Relaxed structures from a DFT study of Ge on N's site at the intrinsic stacking fault on (111) in BN (F-43m)

They can include metastable forms and reference structures, such as a clean host or a free molecule. Learned potentials proposed many of the starting structures, and made any amorphous part.

A guest at one site (B132GeN131, charge -1), relaxed in r2SCAN:
264
Lattice="7.6573 -4.4209 0 0 8.8419 0 0 0 22.9619" pbc="T T T"
N 3.829 -2.211 1.544
N 6.382 -2.211 1.544
N 0.001 0 1.544
N 2.553 0 1.544
N 5.106 0 1.544
N 1.277 2.21 1.544
N 3.83 2.21 1.544
N 6.382 2.21 1.544
N 0.001 4.42 1.544
N 2.554 4.42 1.544
N 5.106 4.421 1.544
N 1.277 6.631 1.544
B 5.105 -2.947 2.065
B 1.277 -0.737 2.065
B 3.829 -0.737 2.064
B 6.382 -0.737 2.065
B 0.001 1.473 2.065
B 2.554 1.473 2.065
B 5.106 1.474 2.065
B 1.277 3.683 2.064
B 3.83 3.684 2.065
B 6.383 3.684 2.064
B 0.001 5.894 2.065
B 2.554 5.894 2.065
N 5.105 -2.947 3.62
N 1.277 -0.738 3.62
N 3.829 -0.737 3.618
N 6.381 -0.736 3.62
N 0.001 1.474 3.62
N 2.554 1.474 3.62
N 5.107 1.474 3.62
N 1.277 3.683 3.618
N 3.831 3.684 3.62
N 6.383 3.684 3.618
N 0.001 5.893 3.62
N 2.553 5.893 3.62
B 6.381 -3.684 4.142
B 2.553 -1.475 4.142
B 5.103 -1.472 4.142
B 1.277 0.737 4.143
B 3.83 0.737 4.142
B 6.382 0.737 4.145
B 0 2.947 4.142
B 2.554 2.947 4.142
B 5.109 2.949 4.142
B 1.277 5.154 4.142
B 3.83 5.157 4.145
B 0.001 7.367 4.142
N 6.38 -3.683 5.693
N 5.1 -1.471 5.693
N 7.656 -1.473 5.693
N 1.277 0.737 5.694
N 3.832 0.738 5.693
N 6.382 0.737 5.7
N 2.556 2.948 5.693
N 5.111 2.95 5.693
N 1.277 5.151 5.693
N 3.83 5.157 5.7
N 0.001 7.365 5.693
N 2.553 7.365 5.693
B 3.827 -2.21 6.224
B 6.374 -2.206 6.214
B 2.556 -0.001 6.218
B 5.104 0.002 6.224
B 1.277 2.213 6.218
B 3.838 2.215 6.214
B 6.385 2.211 6.224
B 0 4.418 6.224
B 2.554 4.418 6.224
B 5.108 4.423 6.224
B 7.656 4.419 6.218
B 1.277 6.621 6.214
N 6.365 -2.201 7.755
N 2.558 -0.003 7.762
N 5.103 0.003 7.78
N 1.277 2.216 7.762
N 3.847 2.22 7.755
N 6.387 2.211 7.78
N -0.001 4.416 7.78
N 2.555 4.416 7.78
N 5.109 4.424 7.78
N 7.654 4.418 7.762
N 1.277 6.612 7.755
N 3.825 6.632 7.78
B 5.101 -2.942 8.303
B 7.634 -2.934 8.273
B 3.824 -0.734 8.308
B 6.375 -0.735 8.303
B 2.578 1.487 8.273
B 5.111 1.479 8.303
B 1.277 3.678 8.308
B 3.837 3.686 8.303
B 6.387 3.687 8.308
B 0.003 5.887 8.303
B 2.552 5.887 8.303
B 1.277 8.077 8.273
N 7.621 -2.926 9.787
N 2.591 1.495 9.787
N 1.277 8.061 9.787
N 5.098 -2.941 9.861
N 3.824 -0.734 9.871
N 6.372 -0.733 9.861
N 5.114 1.48 9.861
N 1.277 3.677 9.871
N 3.839 3.688 9.861
N 6.388 3.687 9.871
N 0.002 5.884 9.861
N 2.552 5.884 9.861
B 1.277 0.737 10.15
B 6.376 -3.672 10.394
B 5.097 -1.469 10.401
B 7.644 -1.475 10.394
B 3.836 0.749 10.394
B 6.382 0.737 10.395
B 2.567 2.946 10.394
B 5.115 2.952 10.401
B 1.277 5.147 10.401
B 3.83 5.157 10.395
B 0.009 7.357 10.394
B 2.545 7.357 10.394
N 5.094 -1.467 11.978
N 7.603 -1.41 11.983
Ge 1.277 0.737 11.974
N 6.382 0.737 11.974
N 3.913 0.752 11.983
N 7.63 2.867 11.983
N 2.609 3.011 11.983
N 5.117 2.954 11.978
N 1.277 5.144 11.978
N 3.83 5.157 11.974
N 6.299 5.173 11.983
N 2.581 7.288 11.983
B 3.826 -0.735 12.508
B 6.361 -0.707 12.502
B 7.643 1.44 12.502
B 5.142 1.477 12.502
B 1.277 3.68 12.508
B 3.851 3.714 12.502
B 6.386 3.686 12.508
B 2.569 5.861 12.502
B 5.069 5.898 12.502
B 7.46 -2.833 12.597
B 2.752 1.588 12.597
B 1.277 7.876 12.597
N 3.822 -0.733 14.098
N 6.371 -0.727 14.098
N 5.121 1.478 14.098
N 7.655 1.458 14.098
N 1.277 3.675 14.098
N 3.841 3.694 14.098
N 6.39 3.688 14.098
N 2.557 5.879 14.098
N 5.091 5.899 14.098
N 7.61 -2.92 14.159
N 2.602 1.501 14.159
N 1.277 8.049 14.159
B 6.368 -3.676 14.635
B 5.098 -1.469 14.612
B 7.644 -1.466 14.635
B 1.277 0.737 14.614
B 3.844 0.745 14.635
B 6.382 0.737 14.619
B 2.567 2.955 14.635
B 5.114 2.952 14.612
B 1.277 5.148 14.612
B 3.83 5.157 14.619
B 0.001 7.352 14.635
B 2.553 7.352 14.635
N 5.106 -1.474 16.189
N 7.656 -1.464 16.201
N 1.277 0.737 16.192
N 3.84 0.733 16.201
N 6.382 0.737 16.193
N 5.106 2.947 16.189
N 7.651 2.94 16.201
N 2.556 2.957 16.201
N 1.277 5.157 16.189
N 3.83 5.157 16.193
N 6.372 5.154 16.201
N 2.561 7.361 16.201
B 3.833 -2.213 16.708
B 6.38 -2.21 16.706
B 2.556 -0.002 16.704
B 5.109 -0.002 16.708
B 1.277 2.213 16.704
B 3.832 2.211 16.706
B 6.379 2.208 16.708
B 0.001 4.424 16.708
B 2.554 4.424 16.708
B 5.103 4.419 16.708
B 7.656 4.419 16.704
B 1.277 6.629 16.706
N 3.832 -2.212 18.276
N 6.382 -2.21 18.274
N 0 -0.001 18.273
N 2.554 -0.001 18.273
N 5.108 -0.002 18.276
N 1.277 2.211 18.273
N 3.83 2.211 18.274
N 6.38 2.209 18.276
N 0.001 4.423 18.276
N 2.553 4.423 18.276
N 5.104 4.419 18.276
N 1.277 6.63 18.274
B 5.106 -2.948 18.789
B 1.277 -0.737 18.786
B 3.831 -0.738 18.788
B 6.383 -0.737 18.789
B 0.001 1.473 18.786
B 2.554 1.473 18.786
B 5.106 1.473 18.789
B 1.277 3.685 18.788
B 3.829 3.684 18.789
B 6.381 3.683 18.788
B 0.001 5.895 18.789
B 2.554 5.895 18.789
N 5.106 -2.948 20.353
N 1.277 -0.737 20.352
N 3.83 -0.737 20.353
N 6.383 -0.737 20.353
N 0.001 1.473 20.352
N 2.553 1.473 20.352
N 5.106 1.473 20.353
N 1.277 3.684 20.353
N 3.829 3.684 20.353
N 6.382 3.684 20.353
N 0.001 5.895 20.353
N 2.554 5.895 20.353
B 6.382 -3.684 20.868
B 2.553 -1.474 20.868
B 5.106 -1.474 20.868
B 1.277 0.737 20.867
B 3.83 0.736 20.868
B 6.382 0.737 20.869
B 0.001 2.947 20.868
B 2.553 2.947 20.868
B 5.106 2.947 20.868
B 1.277 5.158 20.868
B 3.83 5.157 20.869
B 0.001 7.368 20.868
N 6.382 -3.684 22.43
N 2.553 -1.474 22.43
N 5.106 -1.474 22.43
N 1.277 0.737 22.429
N 3.83 0.737 22.43
N 6.382 0.737 22.43
N 0.001 2.947 22.43
N 2.553 2.947 22.43
N 5.106 2.947 22.43
N 1.277 5.157 22.43
N 3.83 5.157 22.43
N 0.001 7.368 22.43
B 3.83 -2.211 22.948
B 6.382 -2.211 22.948
B 0.001 0 22.947
B 2.553 0 22.947
B 5.106 0 22.948
B 1.277 2.21 22.947
B 3.83 2.21 22.948
B 6.382 2.21 22.948
B 0.001 4.421 22.948
B 2.554 4.421 22.948
B 5.106 4.421 22.948
B 1.277 6.631 22.948

A guest at one site (B132GeN131, charge -1), relaxed in r2SCAN:
264
Lattice="7.6573 -4.4209 0 0 8.8419 0 0 0 22.9619" pbc="T T T"
N 3.829 -2.211 1.552
N 6.382 -2.211 1.552
N 0.001 -0.001 1.551
N 2.553 0 1.552
N 5.106 -0.001 1.551
N 1.277 2.21 1.552
N 3.829 2.21 1.552
N 6.382 2.21 1.552
N 0.001 4.42 1.552
N 2.553 4.42 1.551
N 5.105 4.42 1.552
N 1.277 6.631 1.552
B 5.105 -2.948 2.07
B 1.277 -0.737 2.07
B 3.829 -0.737 2.07
B 6.382 -0.737 2.069
B 0.001 1.473 2.07
B 2.553 1.473 2.07
B 5.105 1.473 2.07
B 1.277 3.683 2.07
B 3.829 3.683 2.07
B 6.382 3.684 2.069
B 0.001 5.894 2.07
B 2.553 5.894 2.069
N 5.105 -2.948 3.628
N 1.277 -0.737 3.628
N 3.829 -0.737 3.628
N 6.381 -0.737 3.628
N 0.001 1.473 3.628
N 2.553 1.473 3.628
N 5.105 1.473 3.628
N 1.277 3.683 3.628
N 3.829 3.683 3.628
N 6.382 3.684 3.628
N 0.001 5.894 3.628
N 2.553 5.894 3.628
B 6.382 -3.685 4.148
B 2.553 -1.475 4.148
B 5.105 -1.474 4.148
B 1.277 0.736 4.149
B 3.829 0.736 4.149
B 6.381 0.736 4.148
B 0 2.947 4.148
B 2.553 2.947 4.149
B 5.106 2.947 4.148
B 1.277 5.157 4.148
B 3.829 5.157 4.148
B 0.001 7.368 4.148
N 6.382 -3.684 5.703
N 5.105 -1.474 5.703
N 1.277 0.736 5.703
N 3.83 0.736 5.703
N 6.381 0.737 5.703
N -0.001 2.947 5.703
N 2.553 2.947 5.703
N 5.107 2.947 5.703
N 1.276 5.156 5.703
N 3.83 5.156 5.703
N 0.001 7.368 5.703
N 2.553 7.366 5.703
B 6.38 -2.21 6.225
B 0.001 -0.001 6.227
B 2.553 -0.002 6.226
B 5.105 -0.001 6.227
B 7.656 0 6.225
B 1.276 2.21 6.226
B 3.83 2.21 6.226
B 6.383 2.211 6.225
B 2.553 4.42 6.227
B 5.107 4.421 6.225
B 1.277 6.629 6.225
B 3.829 6.629 6.225
N 6.379 -2.209 7.778
N 2.553 -0.004 7.776
N 5.106 -0.001 7.779
N 7.655 0.001 7.778
N 1.274 2.211 7.776
N 3.832 2.211 7.776
N 6.385 2.212 7.778
N 2.553 4.421 7.779
N 5.108 4.422 7.778
N 1.277 6.627 7.778
N 3.829 6.627 7.778
N 0 8.841 7.779
B 5.105 -2.948 8.305
B 7.653 -2.945 8.301
B 3.829 -0.743 8.301
B 6.381 -0.737 8.306
B 2.553 1.473 8.3
B 5.11 1.476 8.301
B 1.272 3.686 8.301
B 3.834 3.686 8.301
B 6.383 3.684 8.306
B 0.001 5.894 8.305
B 2.553 5.893 8.306
B 1.277 8.099 8.301
N 7.647 -2.945 9.846
N 3.832 -0.748 9.846
N 2.553 1.473 9.836
N 5.116 1.476 9.846
N 1.269 3.691 9.846
N 3.837 3.691 9.846
N 1.274 8.094 9.846
N 5.105 -2.948 9.86
N 6.383 -0.738 9.862
N 6.381 3.683 9.862
N 0.001 5.894 9.86
N 2.553 5.895 9.862
B 2.553 -1.472 10.393
B 5.109 -1.477 10.392
B 1.253 0.723 10.359
B 3.853 0.723 10.359
B 6.386 0.735 10.392
B 0.003 2.945 10.393
B 5.103 2.945 10.393
B 7.655 2.944 10.392
B 2.553 2.974 10.359
B 1.276 5.161 10.392
B 3.83 5.161 10.392
B 6.377 5.156 10.392
N 1.241 0.716 11.888
N 3.865 0.716 11.888
N 2.553 2.988 11.888
N 2.553 -1.469 11.968
N 5.113 -1.48 11.961
N 6.39 0.732 11.961
N 0.005 2.944 11.968
N 5.101 2.944 11.968
N 7.65 2.941 11.961
N 1.276 5.167 11.961
N 3.83 5.167 11.961
N 6.373 5.153 11.961
B 2.553 1.473 12.269
B 7.653 -2.96 12.496
B 5.105 -2.948 12.501
B 3.842 -0.736 12.497
B 6.389 -0.742 12.502
B 5.11 1.461 12.496
B 1.285 3.694 12.496
B 3.821 3.694 12.496
B 6.374 3.679 12.502
B 0.001 5.894 12.501
B 2.553 5.903 12.502
B 1.264 8.106 12.496
N 7.575 -2.964 14.083
N 5.105 -2.948 14.081
N 3.884 -0.801 14.083
N 6.393 -0.744 14.078
Ge 2.553 1.473 14.089
N 5.188 1.457 14.083
N 6.371 3.677 14.078
N 1.249 3.763 14.083
N 3.857 3.763 14.083
N 0.001 5.894 14.081
N 2.553 5.906 14.078
N 1.222 8.041 14.083
B 2.553 -1.471 14.601
B 5.127 -1.502 14.601
B 6.416 0.731 14.601
B 0.004 2.945 14.601
B 5.102 2.945 14.601
B 7.636 2.919 14.601
B 1.264 5.19 14.601
B 3.842 5.19 14.601
B 6.347 5.152 14.601
B 1.079 0.622 14.697
B 4.027 0.622 14.697
B 2.553 3.176 14.697
N 2.553 -1.47 16.177
N 5.118 -1.482 16.187
N 6.395 0.73 16.187
N 0.004 2.945 16.177
N 5.102 2.945 16.177
N 7.646 2.939 16.187
N 1.276 5.171 16.187
N 3.83 5.171 16.187
N 6.369 5.151 16.187
N 1.226 0.707 16.25
N 3.88 0.707 16.25
N 2.553 3.005 16.25
B 3.834 -2.206 16.697
B 6.384 -2.218 16.697
B 2.553 -0.004 16.706
B 5.126 -0.013 16.735
B 1.274 2.212 16.706
B 3.832 2.212 16.706
B 6.379 2.203 16.697
B 0.007 4.422 16.697
B 2.553 4.444 16.735
B 5.099 4.422 16.697
B 7.637 4.408 16.735
B 1.272 6.636 16.697
N 3.83 -2.206 18.274
N 6.385 -2.214 18.274
N 2.553 -0.003 18.281
N 5.122 -0.01 18.296
N 1.274 2.211 18.281
N 3.832 2.211 18.281
N 6.378 2.206 18.274
N 0.005 4.419 18.274
N 2.553 4.44 18.296
N 5.101 4.419 18.274
N 7.641 4.41 18.296
N 1.276 6.635 18.274
B 7.656 -2.951 18.792
B 5.105 -2.948 18.784
B 3.833 -0.738 18.792
B 6.39 -0.742 18.795
B 2.553 1.473 18.787
B 5.108 1.47 18.792
B 1.278 3.687 18.792
B 3.828 3.687 18.792
B 6.374 3.679 18.795
B 0.001 5.894 18.784
B 2.553 5.903 18.795
B 1.273 8.104 18.792
N 5.105 -2.948 20.355
N 3.83 -0.738 20.36
N 6.387 -0.74 20.362
N 0 1.472 20.36
N 2.553 1.473 20.358
N 5.106 1.472 20.36
N 1.277 3.684 20.36
N 3.829 3.684 20.36
N 6.376 3.68 20.362
N 0.001 5.894 20.355
N 2.553 5.9 20.362
N 1.276 8.104 20.36
B 2.553 -1.472 20.875
B 5.107 -1.475 20.871
B 1.277 0.736 20.872
B 3.829 0.736 20.872
B 6.383 0.735 20.871
B 0.002 2.946 20.875
B 2.553 2.947 20.872
B 5.104 2.946 20.875
B 7.656 2.946 20.871
B 1.277 5.159 20.871
B 3.829 5.159 20.871
B 6.38 5.156 20.871
N 2.553 -1.473 22.438
N 5.106 -1.475 22.436
N 1.277 0.736 22.437
N 3.829 0.736 22.437
N 6.382 0.736 22.436
N 0.002 2.946 22.438
N 2.553 2.947 22.437
N 5.104 2.946 22.438
N 1.277 5.158 22.436
N 3.829 5.158 22.436
N 6.381 5.157 22.436
N 0 7.367 22.436
B 3.829 -2.211 22.952
B 6.382 -2.211 22.952
B 0 -0.001 22.952
B 2.553 0 22.953
B 5.106 -0.001 22.952
B 1.277 2.21 22.953
B 3.829 2.21 22.953
B 6.381 2.21 22.952
B 0.001 4.42 22.952
B 2.553 4.421 22.952
B 5.105 4.42 22.952
B 1.277 6.631 22.952

A guest at one site (B132GeN131, charge -1), relaxed in r2SCAN:
264
Lattice="7.6573 -4.4209 0 0 8.8419 0 0 0 22.9619" pbc="T T T"
N 6.38 -2.21 1.536
N 0.001 0.001 1.534
N 2.553 0 1.536
N 5.104 0.001 1.534
N 1.276 2.211 1.536
N 3.829 2.211 1.536
N 6.382 2.211 1.536
N -0.001 4.421 1.536
N 2.553 4.42 1.534
N 5.106 4.421 1.536
N 1.277 6.63 1.536
N 3.829 6.63 1.536
B 5.105 -2.947 2.06
B 1.277 -0.738 2.058
B 3.829 -0.738 2.058
B 6.379 -0.735 2.058
B 0 1.474 2.058
B 2.553 1.474 2.06
B 5.106 1.474 2.058
B 1.276 3.684 2.058
B 3.83 3.684 2.058
B 6.384 3.686 2.058
B 0 5.895 2.06
B 2.553 5.891 2.058
N 5.105 -2.947 3.616
N 7.656 -2.946 3.61
N 3.829 -0.739 3.61
N 6.376 -0.734 3.609
N 2.553 1.474 3.612
N 5.107 1.475 3.61
N 1.274 3.685 3.61
N 3.831 3.685 3.61
N 6.387 3.687 3.609
N 0 5.895 3.616
N 2.553 5.889 3.609
N 1.277 8.103 3.61
B 6.383 -3.682 4.139
B 5.103 -1.473 4.139
B 7.649 -1.469 4.13
B 1.274 0.736 4.136
B 3.831 0.736 4.136
B 6.38 0.739 4.139
B 2.553 2.95 4.136
B 5.114 2.952 4.13
B 1.276 5.155 4.139
B 3.83 5.155 4.139
B 0.003 7.369 4.139
B 2.553 7.358 4.13
N 6.383 -3.681 5.695
N 5.102 -1.474 5.695
N 7.641 -1.464 5.671
N 1.271 0.734 5.68
N 3.834 0.734 5.68
N 6.38 0.74 5.695
N 2.553 2.953 5.68
N 5.122 2.957 5.671
N 1.275 5.155 5.695
N 3.831 5.155 5.695
N 2.553 7.349 5.671
N 0.004 7.368 5.695
B 6.377 -2.207 6.219
B 0.003 0.002 6.223
B 2.553 -0.029 6.191
B 5.102 0.001 6.223
B 7.652 0.002 6.219
B 1.252 2.225 6.191
B 3.854 2.225 6.191
B 6.386 2.214 6.219
B 2.553 4.418 6.223
B 5.111 4.423 6.219
B 1.278 6.626 6.219
B 3.828 6.626 6.219
N 2.553 -0.045 7.706
N 1.237 2.233 7.706
N 3.868 2.233 7.706
N 6.375 -2.208 7.778
N 0.001 0 7.784
N 5.105 0 7.784
N 7.652 0.004 7.778
N 6.388 2.213 7.778
N 2.553 4.421 7.784
N 5.111 4.425 7.778
N 1.276 6.624 7.778
N 3.83 6.624 7.778
B 2.553 1.474 8.062
B 5.105 -2.947 8.307
B 7.651 -2.946 8.307
B 3.831 -0.743 8.307
B 6.382 -0.737 8.312
B 5.112 1.475 8.307
B 1.272 3.689 8.307
B 3.834 3.689 8.307
B 6.381 3.684 8.312
B 0 5.895 8.307
B 2.553 5.895 8.312
B 1.274 8.098 8.307
N 7.575 -2.954 9.884
N 5.105 -2.947 9.873
N 3.877 -0.805 9.884
N 6.388 -0.741 9.878
Ge 2.553 1.474 9.873
N 5.188 1.467 9.884
N 6.374 3.68 9.878
N 1.241 3.759 9.884
N 3.864 3.759 9.884
N 0 5.895 9.873
N 2.553 5.903 9.878
N 1.229 8.037 9.884
B 5.122 -1.504 10.398
B 7.656 -1.473 10.408
B 6.416 0.737 10.398
B 5.107 2.948 10.408
B 7.64 2.917 10.398
B 1.259 5.188 10.398
B 3.846 5.188 10.398
B 6.347 5.158 10.398
B 2.553 7.366 10.408
B 1.078 0.622 10.489
B 4.028 0.622 10.489
B 2.553 3.177 10.489
N 2.553 -1.466 11.997
N 5.116 -1.484 11.995
N 6.395 0.733 11.995
N 0.007 2.944 11.997
N 5.099 2.944 11.997
N 7.647 2.937 11.995
N 1.273 5.172 11.995
N 3.832 5.172 11.995
N 6.367 5.154 11.995
N 1.228 0.708 12.054
N 3.878 0.708 12.054
N 2.553 3.004 12.054
B 7.644 -2.955 12.538
B 5.105 -2.947 12.519
B 3.843 -0.745 12.538
B 6.389 -0.741 12.514
B 2.553 1.474 12.515
B 5.119 1.466 12.538
B 1.277 3.7 12.538
B 3.829 3.7 12.538
B 6.374 3.68 12.514
B 0 5.895 12.519
B 2.553 5.903 12.514
B 1.263 8.097 12.538
N 5.105 -2.947 14.106
N 7.649 -2.943 14.116
N 3.83 -0.746 14.116
N 6.38 -0.736 14.103
N 2.553 1.474 14.106
N 5.114 1.478 14.116
N 1.269 3.689 14.116
N 3.837 3.689 14.116
N 6.383 3.685 14.103
N 0 5.895 14.106
N 2.553 5.893 14.103
N 1.276 8.096 14.116
B 6.379 -3.684 14.623
B 5.106 -1.476 14.623
B 7.653 -1.471 14.626
B 1.275 0.736 14.621
B 3.83 0.736 14.621
B 6.383 0.737 14.623
B 2.553 2.949 14.621
B 5.11 2.95 14.626
B 1.275 5.159 14.623
B 3.831 5.159 14.623
B 0 7.366 14.623
B 2.553 7.363 14.626
N 5.107 -1.475 16.191
N 7.656 -1.473 16.192
N 1.276 0.737 16.189
N 3.829 0.737 16.189
N 6.383 0.736 16.191
N 2.553 2.948 16.189
N 5.107 2.948 16.192
N 7.656 2.946 16.191
N 1.277 5.159 16.191
N 3.829 5.159 16.191
N 6.38 5.157 16.191
N 2.553 7.366 16.192
B 3.829 -2.211 16.705
B 6.381 -2.211 16.705
B 0 0 16.703
B 2.553 0 16.703
B 5.106 0 16.703
B 1.276 2.211 16.703
B 3.829 2.211 16.703
B 6.382 2.21 16.705
B 0.001 4.421 16.705
B 2.553 4.422 16.703
B 5.105 4.421 16.705
B 1.276 6.631 16.705
N 3.829 -2.21 18.269
N 6.381 -2.211 18.269
N 0 0 18.268
N 2.553 0 18.268
N 5.105 0 18.268
N 1.277 2.21 18.268
N 3.829 2.21 18.268
N 6.381 2.21 18.269
N 0.001 4.421 18.269
N 2.553 4.421 18.268
N 5.105 4.421 18.269
N 1.276 6.631 18.269
B 5.105 -2.947 18.785
B 1.277 -0.737 18.784
B 3.829 -0.737 18.784
B 6.381 -0.737 18.784
B 0 1.474 18.784
B 2.553 1.474 18.783
B 5.105 1.474 18.784
B 1.277 3.684 18.784
B 3.829 3.684 18.784
B 6.381 3.684 18.784
B 0 5.895 18.785
B 2.553 5.895 18.784
N 5.105 -2.947 20.346
N 1.277 -0.737 20.346
N 3.829 -0.737 20.346
N 6.381 -0.737 20.346
N 0 1.474 20.346
N 2.553 1.474 20.345
N 5.105 1.474 20.346
N 1.277 3.684 20.346
N 3.829 3.684 20.346
N 6.382 3.684 20.346
N 0 5.895 20.346
N 2.553 5.894 20.346
B 6.382 -3.684 20.864
B 2.553 -1.474 20.864
B 5.105 -1.474 20.864
B 1.277 0.737 20.863
B 3.829 0.737 20.863
B 6.381 0.737 20.864
B 0 2.947 20.864
B 2.553 2.947 20.863
B 5.105 2.947 20.864
B 1.277 5.158 20.864
B 3.829 5.158 20.864
B 0 7.368 20.864
N 6.382 -3.684 22.422
N 2.553 -1.474 22.422
N 5.105 -1.474 22.422
N 1.277 0.737 22.422
N 3.829 0.737 22.422
N 6.381 0.737 22.422
N 0 2.947 22.422
N 2.553 2.947 22.422
N 5.105 2.947 22.422
N 1.276 5.157 22.422
N 3.829 5.157 22.422
N 0.001 7.368 22.422
B 3.829 -2.211 22.943
B 6.381 -2.21 22.943
B 0.001 0 22.942
B 2.553 0 22.943
B 5.105 0 22.942
B 1.277 2.21 22.943
B 3.829 2.21 22.943
B 6.382 2.211 22.943
B 0 4.421 22.943
B 2.553 4.42 22.942
B 5.106 4.421 22.943
B 1.277 6.631 22.943
